Relaxed surfaces of ZnPd3 (P4/mmm)

Miller indices refer to the conventional cell with roughly a = 2.8 Å, c = 7.0 Å. A slab's termination, or an adsorbate's site, needn't be the most stable one. Unless it was free, the lattice is the bulk crystal's, which may come from another functional.

A (102) slab (21 Pd and 7 Zn atoms), relaxed in LDA:
28
Lattice="2.7751 0 0 0 9.0221 0 0 0 27.5765" pbc="T T F"
Zn 0 7.358 7.12
Pd 1.388 0.477 7.197
Pd 0 2.825 7.299
Pd 1.388 5.202 7.317
Pd 1.388 7.73 9.276
Pd 0 1.084 9.447
Zn 0 5.593 9.393
Pd 1.388 3.456 9.546
Pd 1.388 6.046 11.497
Zn 0 3.902 11.63
Pd 0 8.394 11.58
Pd 1.388 1.741 11.701
Pd 1.388 4.353 13.721
Zn 0 2.193 13.788
Pd 0 6.704 13.788
Pd 1.388 0.033 13.856
Zn 0 0.484 15.947
Pd 1.388 2.645 15.875
Pd 0 5.014 15.996
Pd 1.388 7.362 16.079
Pd 1.388 0.931 18.031
Pd 0 3.303 18.13
Zn 0 7.815 18.184
Pd 1.388 5.678 18.3
Pd 0 1.561 20.278
Pd 1.388 8.206 20.26
Pd 1.388 3.91 20.379
Zn 0 6.05 20.457

A (110) slab (21 Pd and 7 Zn atoms), relaxed in LDA:
28
Lattice="3.9246 0 0 0 7.1129 0 0 0 26.0539" pbc="T T F"
Zn 1.962 0 7.016
Pd 0 1.617 7.192
Pd 1.962 3.556 7.233
Pd 0 5.496 7.192
Zn 0 0 9.103
Pd 1.962 1.614 9.088
Pd 0 3.556 9.115
Pd 1.962 5.499 9.088
Zn 1.962 0 11.071
Pd 0 1.635 11.067
Pd 1.962 3.556 11.054
Pd 0 5.478 11.067
Zn 0 0 13.027
Pd 1.962 1.652 13.027
Pd 0 3.556 13.027
Pd 1.962 5.461 13.027
Zn 1.962 0 14.983
Pd 0 1.635 14.987
Pd 1.962 3.556 15
Pd 0 5.478 14.987
Pd 0 3.556 16.938
Zn 0 0 16.951
Pd 1.962 1.614 16.966
Pd 1.962 5.499 16.966
Pd 1.962 3.556 18.821
Pd 0 1.617 18.862
Pd 0 5.496 18.862
Zn 1.962 0 19.038

A (101) slab (36 Pd and 12 Zn atoms), relaxed in LDA:
48
Lattice="2.7751 0 0 0 15.2701 0 0 0 29.792" pbc="T T F"
Pd 0 3.237 7.347
Pd 1.388 1.004 7.819
Pd 1.388 8.69 7.882
Zn 0 6.652 8.317
Zn 0 14.234 8.32
Pd 1.388 4.703 9.11
Pd 1.388 12.25 9.08
Pd 0 10.009 9.741
Pd 0 2.324 9.805
Pd 1.388 7.647 10.327
Pd 1.388 15.237 10.297
Zn 0 5.636 11.032
Zn 0 13.213 10.975
Pd 1.388 3.615 11.74
Pd 1.388 11.216 11.739
Pd 0 1.291 12.293
Pd 0 8.934 12.32
Pd 1.388 6.662 12.918
Pd 1.388 14.263 12.868
Zn 0 4.625 13.624
Zn 0 12.245 13.61
Pd 1.388 2.568 14.286
Pd 1.388 10.203 14.31
Pd 0 0.28 14.864
Pd 0 7.929 14.928
Pd 1.388 5.642 15.506
Pd 1.388 13.276 15.482
Zn 0 3.585 16.168
Zn 0 11.234 16.182
Pd 1.388 1.547 16.874
Pd 1.388 9.216 16.924
Pd 0 6.918 17.499
Pd 0 14.546 17.472
Pd 1.388 4.594 18.052
Pd 1.388 12.264 18.053
Zn 0 2.573 18.76
Zn 0 10.267 18.817
Pd 1.388 0.562 19.465
Pd 1.388 8.243 19.495
Pd 0 5.886 19.987
Pd 0 13.47 20.051
Pd 1.388 3.507 20.682
Pd 1.388 11.229 20.712
Zn 0 1.557 21.475
Zn 0 9.246 21.472
Pd 1.388 14.79 21.91
Pd 1.388 7.205 21.973
Pd 0 4.972 22.445

A (103) slab (42 Pd and 14 Zn atoms), relaxed in LDA:
56
Lattice="2.7751 0 0 0 21.9003 0 0 0 26.8985" pbc="T T F"
Pd 0 2.467 7.345
Pd 1.388 4.736 7.788
Pd 1.388 15.802 7.793
Zn 0 17.898 7.926
Zn 0 6.849 8.002
Pd 1.388 19.926 8.403
Pd 1.388 8.889 8.528
Pd 0 0.274 8.885
Pd 0 11.126 9.017
Pd 1.388 13.421 9.317
Pd 1.388 2.531 9.62
Zn 0 15.543 9.838
Zn 0 4.65 9.897
Pd 1.388 17.694 10.098
Pd 1.388 6.755 10.203
Pd 0 19.994 10.711
Pd 0 9.04 10.868
Pd 1.388 0.379 11.287
Pd 1.388 11.356 11.335
Zn 0 13.478 11.49
Zn 0 2.506 11.731
Pd 1.388 4.642 12.042
Pd 1.388 15.607 11.961
Pd 0 17.887 12.488
Pd 0 6.935 12.588
Pd 1.388 20.174 13.051
Pd 1.388 9.232 13.228
Zn 0 0.4 13.449
Zn 0 11.351 13.449
Pd 1.388 13.469 13.671
Pd 1.388 2.527 13.848
Pd 0 15.766 14.311
Pd 0 4.814 14.411
Pd 1.388 7.094 14.937
Pd 1.388 18.059 14.857
Zn 0 20.195 15.168
Zn 0 9.223 15.409
Pd 1.388 0.422 15.612
Pd 1.388 11.345 15.564
Pd 0 13.661 16.03
Pd 0 2.707 16.188
Pd 1.388 15.946 16.695
Pd 1.388 5.007 16.801
Zn 0 18.051 17.001
Zn 0 7.158 17.06
Pd 1.388 20.17 17.278
Pd 1.388 9.28 17.581
Pd 0 11.575 17.881
Pd 0 0.527 18.014
Pd 1.388 13.812 18.37
Pd 1.388 2.775 18.496
Zn 0 15.852 18.896
Zn 0 4.803 18.973
Pd 1.388 6.899 19.106
Pd 1.388 17.965 19.111
Pd 0 20.234 19.553
